Relaxed point defects in ZrNbFO4 (Cc)

Each is one defect in a periodic cell, named by the atoms that it adds and removes. Nearby atoms may have rearranged, and its site needn't be the most stable one. Unless it was free, the lattice is the bulk crystal's, which may come from another functional.

F in place of one Nb atom (F11Nb9O40Zr10, charge -3, atomic moments summing to 0.8 μB), loosely relaxed in r2SCAN:
70
Lattice="6.6375 -7.3899 -0.138 -8.0936 -2.4633 5.6802 -5.1815 -7.3899 -5.4041" pbc="T T T"
O 0.767 -13.162 -4.952
Nb -0.825 -13.542 -4.1
Zr -3.621 -11.074 -4.02
Zr -3.988 -6.045 -4.022
O -1.748 -10.159 -3.464
O -1.745 -15.137 -3.371
O 2.319 -11.79 -3.154
F -5.452 -7.398 -3.089
O -4.377 -9.688 -2.896
O -0.641 -12.482 -2.614
O -0.67 -7.565 -2.534
O -7.29 -10.016 -2.414
O 3.307 -9.469 -2.205
O -3.227 -11.979 -2.008
O -3.245 -6.894 -2.025
Nb -1.651 -11.098 -1.366
F 0.301 -10.245 -1.378
Zr -4.497 -8.508 -1.37
Zr 2.262 -6.281 -1.36
Nb -1.625 -6.124 -1.361
Zr 2.193 -11.188 -1.328
F 0.337 -5.329 -1.303
Zr -4.411 -13.648 -1.181
Nb -8.328 -8.681 -1.213
F -6.461 -7.824 -0.958
O -2.499 -9.495 -0.787
O 4.088 -7.139 -0.807
O -2.422 -14.42 -0.662
O -2.463 -4.513 -0.686
F -5.933 -12.426 -0.589
O -9.101 -11.729 -0.498
O 1.373 -7.804 -0.379
O 1.533 -2.817 -0.351
O -5.169 -5.331 -0.268
O -4.949 -15.235 -0.243
O -5.139 -9.966 -0.143
O -1.415 -7.105 0.147
O -1.382 -2.171 0.096
O -1.378 -11.972 0.194
O -8.156 -9.6 0.371
O -3.967 -7.703 0.635
O 2.776 -5.292 0.56
O -3.853 -12.693 0.776
O -4.001 -2.772 0.763
O -10.777 -10.224 1.006
Zr -5.214 -11.191 1.276
F -0.409 -4.45 1.321
F -0.413 -9.412 1.369
Nb -2.407 -8.58 1.376
Zr 1.47 -8.444 1.405
F -6.991 -6.825 1.41
Nb -2.318 -3.507 1.378
F -7.197 -11.84 1.616
Nb -9.117 -10.944 1.608
Nb -8.878 -6.133 1.566
Zr -4.882 -6.001 1.594
O -3.072 -5.129 1.908
O -3.294 -10.212 2.067
O -9.744 -7.643 2.283
O 0.752 -6.9 2.373
O -5.915 -9.684 2.563
O -5.804 -4.538 2.593
O -2.094 -7.729 2.861
O -5.09 -7.363 3.11
O -8.679 -5.113 3.088
O -4.799 -2.046 3.571
Nb -3.185 -11.135 4.036
F -1.223 -10.216 4.147
Zr -5.988 -3.727 4.299
F -3.787 -5.782 4.854

O in place of one Zr atom (F10Nb10O41Zr9, charge -2), loosely relaxed in r2SCAN:
70
Lattice="6.6375 -7.3899 -0.138 -8.0936 -2.4633 5.6802 -5.1815 -7.3899 -5.4041" pbc="T T T"
O 2.6 -12.896 -4.233
Nb -0.836 -13.567 -4.078
Zr -3.648 -11.081 -4.013
F -5.907 -7.286 -3.975
O -1.741 -10.235 -3.409
O -1.861 -15.074 -3.333
O 2.384 -11.849 -3.296
O -4.399 -9.572 -2.99
O -0.619 -12.57 -2.565
O -0.704 -7.649 -2.568
O -7.356 -10.041 -2.488
O 3.392 -9.448 -2.116
O -3.258 -11.996 -1.936
O -3.329 -7.006 -1.821
Nb -1.709 -6.253 -1.453
Zr 2.304 -11.226 -1.438
Nb -1.614 -11.139 -1.362
F 0.35 -10.319 -1.419
Zr -4.445 -8.713 -1.296
Zr 2.212 -6.257 -1.311
F -6.35 -12.719 -1.243
Nb -8.317 -8.688 -1.182
F -6.372 -7.84 -1.203
F 0.34 -5.404 -1.166
Zr -4.408 -13.607 -1.091
O 4.146 -7.069 -0.784
O -2.486 -9.56 -0.652
O -2.481 -4.603 -0.625
O -2.498 -14.487 -0.545
O -9.093 -12.04 -0.515
O 1.477 -2.929 -0.377
O 1.495 -7.803 -0.312
O -5.138 -5.303 -0.281
O -5.153 -10.23 -0.235
O -5.282 -14.861 0.168
O -1.306 -12.067 0.163
O -1.387 -7.169 0.189
O -1.401 -2.253 0.15
O -8.081 -14.575 0.348
O -8.009 -9.648 0.332
O 2.638 -5.377 0.683
O -4.025 -2.874 0.748
O -4.032 -7.78 0.797
O -3.924 -12.63 0.851
O -10.578 -10.352 0.872
F -0.446 -9.448 1.415
Nb -2.357 -8.49 1.364
F -0.429 -4.497 1.448
Nb -2.369 -3.624 1.375
F -7.016 -11.868 1.549
Nb -9.037 -11.051 1.533
Zr 1.465 -8.528 1.459
F -6.987 -6.904 1.538
Zr -5.091 -5.997 1.526
Zr -5.115 -10.915 1.559
Nb -8.939 -6.063 1.618
O -3.214 -10.104 2.145
O -3.179 -5.234 2.114
O -9.514 -7.566 2.517
O -5.916 -9.445 2.577
O 0.678 -7.116 2.602
O -5.82 -4.498 2.55
O -2.122 -7.608 2.957
O -8.648 -4.985 3.089
O -4.729 -6.994 3.555
O -4.757 -2.094 3.619
Nb -3.069 -11.1 4.175
F -1.127 -10.222 4.231
Nb -3.086 -6.254 4.198
Zr -5.902 -3.822 4.378

O in place of one Zr atom (F10Nb10O41Zr9, charge -4), loosely relaxed in r2SCAN:
70
Lattice="6.6375 -7.3899 -0.138 -8.0936 -2.4633 5.6802 -5.1815 -7.3899 -5.4041" pbc="T T T"
Nb -0.818 -13.506 -4.083
F -5.845 -7.164 -4.052
Zr -3.65 -11.041 -4.044
O -1.669 -10.215 -3.395
O -1.788 -15.02 -3.318
O 2.378 -11.863 -3.285
O -4.33 -9.517 -2.973
O -0.56 -12.547 -2.554
O -7.128 -10.019 -2.536
O -0.599 -7.666 -2.464
O 3.282 -9.456 -2.139
O -3.197 -11.89 -2
O -3.298 -6.97 -1.837
Zr 2.27 -11.258 -1.48
Nb -1.682 -6.222 -1.455
Nb -1.656 -11.158 -1.375
F 0.366 -10.312 -1.411
Zr -4.369 -8.686 -1.28
Zr 2.196 -6.291 -1.327
Nb -8.145 -8.732 -1.211
F -6.295 -7.759 -1.228
F 0.372 -5.328 -1.154
F -6.323 -12.963 -1.061
O -4.948 -16.195 -0.942
O 4.116 -7.06 -0.802
Zr -4.687 -14.344 -0.725
O -2.472 -9.523 -0.617
O -2.46 -4.583 -0.63
O -9.071 -11.975 -0.472
O -9.183 -7.283 -0.373
O 1.518 -2.659 -0.273
O -5.174 -10.175 -0.246
O 1.495 -7.755 -0.229
O -5.147 -5.282 -0.207
O -1.42 -2.222 0.15
O -1.358 -12.138 0.173
O -1.399 -7.126 0.217
O -8.119 -14.536 0.332
O -7.899 -9.691 0.318
O 2.656 -5.328 0.652
O -4.011 -2.861 0.741
O -4.026 -12.789 0.781
O -4.045 -7.718 0.826
O -10.468 -10.298 1.035
O -5.528 -14.939 1.164
Nb -2.393 -8.453 1.374
F -0.423 -4.446 1.357
Nb -2.393 -3.59 1.357
F -6.977 -11.943 1.522
Zr -5.094 -10.97 1.487
F -0.44 -9.372 1.461
Nb -8.987 -6.116 1.549
Nb -8.94 -11.046 1.618
Zr 1.432 -8.376 1.606
F -6.985 -6.911 1.566
Zr -5.17 -5.861 1.64
O -3.252 -10.133 2.086
O -3.193 -5.185 2.187
O -9.463 -7.673 2.481
O -5.918 -9.533 2.578
O 0.738 -6.921 2.627
O -5.881 -4.409 2.69
O -2.174 -7.611 2.985
O -8.867 -5.105 3.058
O -4.43 -2.229 3.426
O -4.793 -6.97 3.565
F -1.334 -10.44 4.008
Nb -3.188 -11.134 4.162
Nb -3.163 -6.17 4.208
Zr -5.931 -3.437 4.478

O in place of one Zr atom (F10Nb10O41Zr9, charge -1, atomic moments summing to 0.9 μB), loosely relaxed in r2SCAN:
70
Lattice="6.6375 -7.3899 -0.138 -8.0936 -2.4633 5.6802 -5.1815 -7.3899 -5.4041" pbc="T T T"
Nb -0.858 -13.563 -4.077
Zr -3.624 -11.036 -4.03
F -5.837 -7.148 -3.994
O 2.3 -11.695 -3.44
O -1.736 -10.22 -3.421
O -1.849 -15.087 -3.34
O -4.411 -9.548 -3.002
O -0.637 -12.559 -2.565
O -0.711 -7.656 -2.564
O -7.35 -10.055 -2.47
O 3.388 -9.47 -2.117
O -3.25 -11.97 -1.968
O -3.341 -6.987 -1.806
Nb -1.568 -11.108 -1.359
F 0.382 -10.327 -1.403
Nb -1.691 -6.3 -1.436
Zr 2.347 -11.242 -1.338
Zr -4.446 -8.722 -1.288
Zr 2.204 -6.259 -1.311
Zr -4.325 -13.5 -1.152
F -6.318 -12.798 -1.184
Nb -8.319 -8.689 -1.187
F -6.375 -7.848 -1.209
F 0.332 -5.406 -1.182
O 4.14 -7.076 -0.777
O -2.475 -9.554 -0.669
O -2.539 -14.49 -0.552
O -2.477 -4.604 -0.623
O -9.097 -12.03 -0.517
O 1.467 -2.925 -0.408
O 1.487 -7.801 -0.298
O -5.156 -5.319 -0.287
O -5.123 -10.266 -0.241
O -5.334 -15.008 0.198
O -1.346 -12.061 0.156
O -1.389 -7.178 0.211
O -1.405 -2.243 0.168
O -8.01 -9.629 0.337
O -8.089 -14.566 0.351
O 2.629 -5.366 0.675
O -4.012 -2.89 0.743
O -4.031 -7.791 0.803
O -3.954 -12.698 0.851
O -10.591 -10.339 0.855
F -0.447 -9.453 1.413
Nb -2.369 -8.512 1.389
Nb -2.33 -3.638 1.398
O -5.385 -15.249 1.491
F -7.043 -11.851 1.529
Nb -9.047 -11.036 1.513
Zr 1.465 -8.549 1.457
F -6.998 -6.908 1.523
Zr -5.092 -6.016 1.541
F -0.41 -4.498 1.468
Zr -5.132 -10.937 1.564
Nb -8.941 -6.085 1.637
O -3.218 -10.129 2.141
O -3.171 -5.236 2.116
O -9.549 -7.58 2.52
O -5.817 -4.498 2.527
O -5.912 -9.457 2.577
O 0.682 -7.146 2.649
O -2.136 -7.622 2.972
O -8.659 -5.004 3.097
O -4.74 -6.993 3.551
O -4.744 -2.106 3.607
Nb -3.079 -11.104 4.182
F -1.141 -10.225 4.208
Nb -3.101 -6.253 4.204
Zr -5.915 -3.818 4.357

O in place of one Zr atom (F10Nb10O41Zr9, charge -3, atomic moments summing to 0.8 μB), loosely relaxed in r2SCAN:
70
Lattice="6.6375 -7.3899 -0.138 -8.0936 -2.4633 5.6802 -5.1815 -7.3899 -5.4041" pbc="T T T"
Nb -0.831 -13.519 -4.094
Zr -3.623 -11.014 -4.065
F -5.793 -7.08 -4.089
O -1.76 -15.066 -3.367
O -1.682 -10.221 -3.39
O 2.256 -11.884 -3.202
O -4.35 -9.526 -2.981
O -0.588 -12.558 -2.56
O -7.13 -10.046 -2.519
O -0.612 -7.663 -2.471
O 3.297 -9.506 -2.166
O -3.237 -11.928 -1.992
O -3.313 -6.968 -1.834
Nb -1.69 -11.183 -1.374
Zr 2.196 -6.284 -1.354
Nb -1.695 -6.234 -1.449
Zr 2.239 -11.202 -1.292
F 0.333 -10.309 -1.349
Zr -4.367 -8.703 -1.279
Nb -8.137 -8.735 -1.209
F -6.291 -7.766 -1.244
F 0.366 -5.34 -1.164
F -6.304 -12.951 -1.085
O -4.954 -16.085 -0.855
Zr -4.601 -14.256 -0.937
O 4.114 -7.074 -0.822
O -2.482 -9.537 -0.621
O -2.486 -4.593 -0.602
O -9.057 -11.982 -0.462
O -9.146 -7.249 -0.418
O -5.188 -10.189 -0.255
O 1.513 -7.804 -0.303
O 1.518 -2.63 -0.291
O -5.185 -5.28 -0.174
O -1.435 -2.222 0.148
O -1.377 -12.14 0.177
O -1.395 -7.141 0.21
O -8.081 -14.543 0.34
O -7.912 -9.678 0.326
O 2.66 -5.331 0.631
O -4.057 -12.846 0.765
O -4.04 -7.72 0.832
O -4 -2.868 0.756
O -10.471 -10.299 1.033
O -5.502 -14.881 1.344
Nb -2.393 -8.459 1.377
F -0.408 -4.459 1.355
Nb -2.332 -3.627 1.38
F -6.982 -11.947 1.523
Zr -5.095 -10.974 1.482
F -0.414 -9.369 1.477
Zr 1.489 -8.447 1.508
Nb -8.941 -11.052 1.616
F -6.999 -6.917 1.589
Nb -8.999 -6.126 1.55
Zr -5.185 -5.876 1.695
O -3.253 -10.144 2.08
O -3.192 -5.179 2.191
O -9.507 -7.666 2.482
O 0.793 -6.936 2.514
O -5.916 -9.531 2.559
O -5.867 -4.401 2.713
O -2.16 -7.596 2.975
O -8.844 -5.097 3.045
O -4.453 -2.206 3.439
O -4.78 -6.971 3.571
F -1.338 -10.383 4.011
Nb -3.184 -11.143 4.147
Nb -3.144 -6.173 4.227
Zr -5.954 -3.385 4.488

O in place of one Nb atom (F10Nb9O41Zr10, charge -1), loosely relaxed in r2SCAN:
70
Lattice="6.6375 -7.3899 -0.138 -8.0936 -2.4633 5.6802 -5.1815 -7.3899 -5.4041" pbc="T T T"
F 1.004 -14.223 -4.225
Nb -0.989 -13.63 -4.119
Zr -3.694 -10.994 -3.962
Zr -3.669 -5.991 -3.986
O -1.777 -15.14 -3.369
O -1.755 -10.19 -3.402
O 2.176 -11.858 -3.16
O -4.453 -9.463 -3.005
O -0.663 -12.55 -2.68
O -0.688 -7.554 -2.58
O -7.367 -10.084 -2.406
O 3.356 -9.425 -2.1
O -3.241 -11.966 -2.004
O -3.324 -6.956 -1.961
Nb -1.615 -11.159 -1.378
Zr 2.291 -11.18 -1.358
F 0.316 -10.328 -1.373
Nb -1.625 -6.261 -1.375
Zr -4.506 -13.63 -1.262
F -6.343 -7.827 -1.259
Zr 2.158 -6.404 -1.258
F 0.325 -5.375 -1.286
F -6.1 -12.536 -1.223
Zr -4.391 -8.706 -1.221
Nb -8.272 -8.702 -1.146
O -2.483 -9.575 -0.714
O 4.167 -7.069 -0.732
O -2.453 -4.588 -0.701
O -2.453 -14.464 -0.615
O 1.52 -2.944 -0.365
O -9.181 -11.781 -0.335
O 1.458 -7.933 -0.349
O -5.166 -15.174 -0.232
O -5.177 -10.168 -0.198
O -5.194 -5.298 -0.244
O -8.202 -14.395 0.116
O -1.376 -12.096 0.172
O -1.414 -7.191 0.176
O -1.394 -2.231 0.169
O -8.023 -9.544 0.436
O 2.606 -5.376 0.66
O -3.982 -12.687 0.794
O -4.025 -7.785 0.823
O -3.985 -2.847 0.799
O -10.718 -10.222 1.033
F -0.439 -9.535 1.366
F -0.411 -4.498 1.385
Nb -2.346 -3.665 1.442
Nb -9.052 -11.06 1.513
Zr -5.141 -10.96 1.541
Nb -2.352 -8.572 1.457
Zr 1.428 -8.64 1.479
Nb -8.988 -6.096 1.522
Zr -5.034 -6.022 1.504
F -7.011 -6.899 1.605
F -7.065 -11.805 1.67
O -3.17 -5.252 1.914
O -3.22 -10.207 2.144
O -9.85 -7.669 2.263
O 0.79 -7.028 2.357
O -5.786 -9.377 2.582
O -5.805 -4.573 2.604
O -1.968 -7.778 2.952
O -8.755 -5.144 3.086
O -4.756 -2.052 3.62
O -4.55 -7.019 3.853
Nb -3.064 -11.159 4.158
F -1.14 -10.312 4.226
O -3.451 -6.473 4.439
Zr -5.825 -3.829 4.383

O in place of one Nb atom (F10Nb9O41Zr10, charge -3), loosely relaxed in r2SCAN:
70
Lattice="6.6375 -7.3899 -0.138 -8.0936 -2.4633 5.6802 -5.1815 -7.3899 -5.4041" pbc="T T T"
Nb -0.978 -13.445 -4.175
Zr -3.679 -10.964 -3.968
F -5.639 -6.876 -4.022
Zr -3.711 -6.004 -3.984
O -1.739 -15.093 -3.434
O -1.765 -10.16 -3.382
O 2.163 -11.872 -3.131
O -4.459 -9.472 -2.948
O -0.656 -12.541 -2.599
O -0.681 -7.52 -2.627
O -7.336 -10.054 -2.43
O 3.356 -9.474 -2.097
O -3.246 -11.943 -1.972
O -3.33 -6.947 -1.962
Nb -1.607 -11.166 -1.373
F 0.343 -10.344 -1.355
Nb -1.599 -6.286 -1.415
Zr 2.173 -6.284 -1.371
Zr -4.496 -13.634 -1.253
Zr 2.289 -11.271 -1.292
F 0.304 -5.315 -1.34
Zr -4.388 -8.679 -1.185
Nb -8.276 -8.647 -1.208
F -6.322 -7.803 -1.24
F -6.075 -12.512 -1.148
O 4.13 -7.091 -0.754
O -2.462 -9.558 -0.713
O -2.429 -4.599 -0.684
O -2.447 -14.423 -0.642
O 1.483 -7.839 -0.397
O -9.201 -11.732 -0.341
O 1.465 -2.855 -0.332
O -5.154 -15.174 -0.223
O -5.148 -10.16 -0.167
O -5.134 -5.359 -0.128
O -1.381 -7.202 0.136
O -1.384 -12.068 0.202
O -1.369 -2.224 0.168
O -8.369 -14.46 0.276
O -8.035 -9.497 0.376
O 2.493 -5.385 0.698
O -3.969 -12.702 0.795
O -3.957 -7.796 0.829
O -3.971 -2.844 0.787
O -10.752 -10.204 1.042
F -0.331 -9.528 1.267
Nb -9.065 -11.07 1.426
Nb -2.285 -8.642 1.41
Zr 1.526 -8.522 1.408
F -0.393 -4.489 1.399
Nb -2.319 -3.635 1.424
Zr -5.15 -11.029 1.538
Nb -8.961 -6.104 1.54
F -7.087 -11.829 1.631
F -6.987 -6.9 1.639
Zr -4.937 -6.066 1.686
O -3.105 -5.233 1.962
O -3.22 -10.228 2.152
O -9.868 -7.663 2.246
O 0.803 -6.983 2.361
O -5.855 -9.472 2.538
O -5.813 -4.55 2.594
O -1.748 -7.849 2.846
O -8.761 -5.161 3.09
O -4.749 -2.018 3.585
O -4.69 -7.096 3.75
Nb -3.112 -11.129 4.173
F -1.157 -10.314 4.203
O -3.304 -6.806 4.359
Zr -5.817 -3.798 4.366

O in place of one Nb atom (F10Nb9O41Zr10, charge -5), loosely relaxed in r2SCAN:
70
Lattice="6.6375 -7.3899 -0.138 -8.0936 -2.4633 5.6802 -5.1815 -7.3899 -5.4041" pbc="T T T"
O 0.755 -13.152 -4.966
Nb -0.821 -13.582 -4.082
Zr -4.014 -6.094 -4.053
Zr -3.582 -11.088 -4.008
O -1.753 -15.165 -3.359
O -1.736 -10.183 -3.411
O 2.329 -11.858 -3.133
F -5.529 -7.424 -3.13
O -4.383 -9.685 -2.903
O -0.656 -12.526 -2.595
O -0.65 -7.539 -2.564
O -7.287 -10.027 -2.382
O 3.43 -9.469 -2.156
O -3.212 -11.986 -1.991
O -3.296 -6.936 -2.012
Nb -1.632 -11.073 -1.362
F 0.349 -10.307 -1.36
Nb -1.604 -6.239 -1.428
Zr 2.325 -11.214 -1.317
Zr -4.515 -8.572 -1.344
Zr 2.235 -6.431 -1.315
Zr -4.458 -13.623 -1.223
F 0.333 -5.426 -1.157
Nb -8.32 -8.681 -1.148
F -6.06 -12.52 -0.992
F -6.433 -7.808 -0.952
O -2.522 -9.493 -0.763
O 4.131 -7.151 -0.826
O -2.421 -14.388 -0.67
O -2.372 -4.536 -0.716
O -9.02 -11.643 -0.297
O 1.396 -7.887 -0.289
O 1.373 -2.858 -0.302
O -4.927 -15.195 -0.208
O -5.132 -10.068 -0.18
O -5.107 -5.29 -0.221
O -1.314 -2.161 0.14
O -1.419 -11.959 0.197
O -1.468 -7.135 0.162
O -8.083 -9.419 0.495
O 2.798 -5.314 0.57
O -4.064 -7.716 0.739
O -3.948 -12.689 0.771
O -3.9 -2.77 0.763
O -10.815 -10.261 1.04
F -0.485 -9.371 1.349
Nb -2.439 -8.507 1.414
F -7.022 -6.785 1.369
F -0.359 -4.508 1.409
Nb -2.238 -3.539 1.404
Nb -9.125 -10.996 1.474
Zr -5.168 -11.045 1.45
Zr 1.469 -8.611 1.495
Nb -8.954 -6.143 1.51
F -7.095 -11.833 1.643
Zr -4.948 -5.934 1.676
O -3.047 -5.129 1.846
O -3.235 -10.196 2.09
O -9.758 -7.65 2.283
O -5.865 -4.286 2.344
O 0.77 -7.007 2.38
O -5.884 -9.592 2.586
O -2.176 -7.697 2.933
O -8.687 -5.154 3.053
O -5.479 -7.077 3.343
O -4.764 -2.084 3.641
O -4.612 -6.018 3.869
Nb -3.018 -11.143 4.072
F -1.043 -10.372 4.142
Zr -5.668 -4.058 4.279

O in place of one Nb atom (F10Nb9O41Zr10, charge -2, atomic moments summing to 0.9 μB), loosely relaxed in r2SCAN:
70
Lattice="6.6375 -7.3899 -0.138 -8.0936 -2.4633 5.6802 -5.1815 -7.3899 -5.4041" pbc="T T T"
F 1.002 -14.22 -4.222
Nb -0.998 -13.576 -4.156
Zr -3.682 -10.969 -3.965
Zr -3.681 -5.985 -3.981
O -1.758 -15.114 -3.395
O -1.762 -10.168 -3.386
O 2.17 -11.853 -3.145
O -4.461 -9.465 -2.973
O -0.657 -12.531 -2.687
O -0.677 -7.523 -2.593
O -7.351 -10.066 -2.414
O 3.361 -9.453 -2.098
O -3.233 -11.958 -1.993
O -3.326 -6.943 -1.953
Nb -1.602 -11.158 -1.385
F 0.339 -10.338 -1.36
Nb -1.601 -6.284 -1.389
Zr -4.485 -13.634 -1.264
Zr 2.305 -11.231 -1.321
F -6.329 -7.811 -1.256
Zr 2.174 -6.348 -1.328
F 0.326 -5.344 -1.294
F -6.073 -12.526 -1.166
Nb -8.265 -8.682 -1.161
Zr -4.384 -8.689 -1.202
O -2.469 -9.571 -0.712
O 4.159 -7.082 -0.743
O -2.433 -4.592 -0.683
O -2.436 -14.437 -0.63
O 1.492 -7.881 -0.359
O -9.188 -11.713 -0.319
O 1.494 -2.888 -0.344
O -5.133 -15.171 -0.226
O -5.163 -10.158 -0.181
O -5.165 -5.327 -0.185
O -8.26 -14.422 0.131
O -1.368 -12.087 0.172
O -1.393 -7.205 0.165
O -1.376 -2.227 0.169
O -8.018 -9.493 0.434
O 2.568 -5.369 0.667
O -3.966 -12.694 0.789
O -3.99 -7.787 0.825
O -3.972 -2.843 0.799
O -10.751 -10.207 1.06
F -0.394 -9.547 1.311
Nb -2.327 -8.612 1.437
Zr 1.456 -8.6 1.444
F -0.396 -4.493 1.405
Nb -2.327 -3.653 1.436
Nb -9.066 -11.058 1.462
Zr -5.153 -11.009 1.531
Nb -8.968 -6.099 1.526
F -6.991 -6.898 1.63
Zr -4.989 -6.039 1.595
F -7.084 -11.821 1.652
O -3.132 -5.242 1.943
O -3.231 -10.221 2.142
O -9.853 -7.655 2.26
O 0.801 -7.009 2.351
O -5.836 -9.446 2.553
O -5.794 -4.554 2.608
O -1.85 -7.839 2.912
O -8.748 -5.143 3.08
O -4.748 -2.023 3.608
O -4.612 -7.121 3.738
Nb -3.08 -11.154 4.16
F -1.145 -10.309 4.21
O -3.395 -6.604 4.354
Zr -5.813 -3.804 4.384

O in place of one Nb atom (F10Nb9O41Zr10, charge -4, atomic moments summing to 0.9 μB), loosely relaxed in r2SCAN:
70
Lattice="6.6375 -7.3899 -0.138 -8.0936 -2.4633 5.6802 -5.1815 -7.3899 -5.4041" pbc="T T T"
O 0.739 -13.138 -4.97
Nb -0.849 -13.569 -4.12
Zr -3.596 -11.099 -4.035
Zr -4.034 -6.051 -4.029
O -1.748 -15.155 -3.365
O -1.748 -10.19 -3.429
O 2.298 -11.812 -3.122
F -5.512 -7.415 -3.122
O -4.38 -9.684 -2.939
O -0.689 -12.523 -2.622
O -0.684 -7.523 -2.593
O -7.277 -10.007 -2.375
O 3.363 -9.45 -2.161
O -3.229 -11.979 -1.997
O -3.31 -6.894 -1.989
O -9.948 -9.402 -1.767
Nb -1.642 -11.094 -1.372
F 0.323 -10.314 -1.401
Zr -4.502 -8.57 -1.376
Nb -1.623 -6.205 -1.431
Zr 2.297 -11.18 -1.309
Zr 2.133 -6.557 -1.303
Zr -4.455 -13.617 -1.2
Nb -8.28 -8.653 -1.15
F 0.365 -5.387 -1.236
F -6.052 -12.511 -0.915
F -6.414 -7.774 -0.922
O -2.515 -9.496 -0.777
O 4.07 -7.156 -0.81
O -2.395 -4.512 -0.728
O -2.401 -14.381 -0.635
O 1.46 -2.88 -0.363
O -9.227 -11.689 -0.321
O 1.323 -8.007 -0.321
O -4.935 -15.199 -0.211
O -5.142 -10.047 -0.209
O -5.138 -5.264 -0.185
O -1.434 -7.136 0.135
O -1.326 -2.154 0.119
O -1.388 -11.966 0.194
O -8.089 -9.489 0.446
O 2.733 -5.352 0.537
O -4.033 -7.721 0.734
O -3.932 -12.669 0.777
O -3.925 -2.767 0.792
O -10.84 -10.209 1.088
Zr -5.196 -11.044 1.399
F -0.437 -9.433 1.418
Nb -2.405 -8.535 1.376
F -0.37 -4.49 1.354
Nb -2.242 -3.5 1.399
Nb -9.137 -11.016 1.477
Zr 1.478 -8.558 1.534
F -6.986 -6.782 1.52
Nb -8.935 -6.12 1.527
F -7.139 -11.831 1.591
Zr -4.887 -5.932 1.644
O -3.01 -5.12 1.82
O -3.266 -10.186 2.086
O -9.77 -7.614 2.288
O 0.772 -6.946 2.367
O -5.919 -9.599 2.558
O -5.786 -4.44 2.574
O -2.093 -7.717 2.883
O -8.693 -5.095 3.06
O -5.153 -7.24 3.357
O -4.154 -6.458 3.812
Nb -3.092 -11.136 4.051
F -1.154 -10.237 4.213
Zr -5.846 -3.787 4.398

Zr in place of one F atom (F9Nb10O40Zr11, charge +3), loosely relaxed in r2SCAN:
70
Lattice="6.6375 -7.3899 -0.138 -8.0936 -2.4633 5.6802 -5.1815 -7.3899 -5.4041" pbc="T T T"
Nb -0.794 -13.144 -4.064
Zr -3.664 -11.06 -4.025
Zr -3.567 -5.965 -4.009
Zr -6.292 -8.507 -3.781
O -1.565 -15.042 -3.416
O -1.8 -10.168 -3.393
O 2.103 -11.98 -3.16
O -4.53 -9.243 -3.096
O -7.275 -10.005 -2.698
O -0.66 -7.62 -2.585
O -0.55 -12.476 -2.371
O 3.291 -9.495 -2.168
O -3.226 -6.97 -1.962
O -3.294 -11.839 -1.926
Zr 2.098 -11.246 -1.38
F -6.247 -7.925 -1.437
Nb -1.562 -6.254 -1.37
Nb -1.629 -11.159 -1.296
F 0.281 -10.229 -1.29
Zr 2.271 -6.314 -1.303
F 0.363 -5.393 -1.346
Zr -4.439 -13.628 -1.23
F -6.342 -12.718 -1.221
Nb -8.284 -8.669 -1.172
Zr -4.21 -8.725 -1.113
O 4.262 -7.159 -0.655
O -2.461 -14.477 -0.615
O -2.385 -9.486 -0.585
O -2.485 -4.629 -0.635
O -9.138 -12.002 -0.477
O 1.52 -7.853 -0.388
O -5.128 -15.189 -0.279
O -5.141 -10.219 -0.289
O 1.496 -2.825 -0.319
O -5.113 -5.389 -0.168
O -1.398 -2.317 0.083
O -1.365 -7.125 0.236
O -1.402 -12.062 0.271
O -7.991 -9.67 0.319
O -7.897 -14.505 0.362
O 2.579 -5.31 0.642
O -4.022 -12.701 0.809
O -3.948 -7.808 0.828
O -4.037 -2.924 0.762
O -10.639 -10.231 0.936
Nb -2.487 -3.871 1.26
Zr 1.581 -8.479 1.423
F -0.434 -4.453 1.447
Zr -5.253 -10.972 1.479
F -0.348 -9.379 1.529
Nb -2.262 -8.515 1.465
F -7.124 -7.018 1.513
F -7.104 -11.913 1.553
Nb -9.04 -11.041 1.551
Zr -5.234 -6.162 1.594
Nb -9.013 -6.056 1.566
O -3.169 -10.172 2.161
O -3.239 -5.313 2.204
O -9.833 -7.68 2.31
O 0.877 -6.936 2.386
O -5.798 -9.435 2.539
O -5.877 -4.597 2.572
O -2.082 -7.6 3.008
O -8.725 -5.156 3.126
O -4.692 -7.031 3.621
O -4.672 -2.088 3.555
Nb -3.201 -11.104 3.959
Nb -3.11 -6.17 4.199
Zr -5.919 -3.77 4.305
F -1.206 -10.33 4.434
